Relaxed structures: P42/mnm CrO2(100) on Fm-3m CaSe(100)

4 cells of CrO2(100) on 3 of CaSe(100), with [001] along [001]; the film is strained by +1.6% and +0.8% in the plane and −1.3% along its normal. The learned potential PET-MAD placed the film on the substrate, for up to three pairs of terminations. DFT then relaxed up to 6 Å on each side of the interface, with the rest of the substrate held and the rest of the film rigid, and the same atoms of each slab alone.

The strained slab of P42/mnm CrO2(100) alone (24 Cr and 48 O atoms), relaxed in r2SCAN+rVV10:
72
Lattice="4.1864 4.1864 0 -8.3727 4.1864 0 0 0 25.6" pbc="T T F"
O 0.803 1.37 6.486
O -4.426 2.42 6.486
O 2.882 3.449 6.485
O -2.356 4.491 6.484
Cr -3.045 3.112 7.396
Cr -8.258 4.139 7.419
Cr -0.928 5.181 7.427
Cr -6.18 6.248 7.404
O -1.225 3.373 8.151
O -6.45 4.427 8.151
O 0.879 5.477 8.15
O -4.362 6.515 8.151
O -0.752 0.818 8.688
O 1.338 2.914 8.687
O -3.893 3.958 8.686
O -1.801 6.053 8.689
Cr -0.356 2.512 9.567
Cr -5.587 3.561 9.566
Cr 1.741 4.609 9.566
Cr -3.495 5.653 9.566
O -2.013 2.079 10.387
O 0.079 4.174 10.382
O -5.153 5.219 10.386
O -3.06 7.313 10.383
O 0.605 1.556 10.863
O -4.629 2.602 10.863
O 2.697 3.647 10.863
O -2.535 4.694 10.863
Cr -2.972 3.04 11.729
Cr -0.879 5.133 11.729
Cr -6.112 6.18 11.73
Cr -4.019 8.273 11.728
O -1.307 3.466 12.571
O -6.54 4.513 12.571
O 0.787 5.559 12.571
O -4.446 6.606 12.571
O -0.783 0.85 13.029
O 1.31 2.943 13.029
O -3.923 3.989 13.029
O -1.83 6.083 13.029
Cr -0.356 2.516 13.887
Cr -5.589 3.562 13.887
Cr 1.737 4.609 13.887
Cr -3.496 5.656 13.887
O -2.023 2.089 14.746
O 0.07 4.182 14.746
O -5.162 5.229 14.746
O -3.069 7.322 14.746
O 0.594 1.566 15.204
O -4.639 2.612 15.204
O 2.687 3.659 15.204
O -2.546 4.706 15.204
Cr -2.973 3.039 16.062
Cr -0.88 5.132 16.062
Cr -6.113 6.179 16.062
Cr -4.019 8.272 16.062
O -1.307 3.466 16.92
O -6.54 4.513 16.92
O 0.787 5.559 16.92
O -4.446 6.606 16.92
O -0.783 0.85 17.378
O 1.31 2.943 17.378
O -3.923 3.989 17.378
O -1.83 6.083 17.378
Cr -0.356 2.516 18.237
Cr -5.589 3.562 18.237
Cr 1.737 4.609 18.237
Cr -3.496 5.656 18.237
O -2.023 2.089 19.095
O 0.07 4.182 19.095
O -5.162 5.229 19.095
O -3.069 7.322 19.095
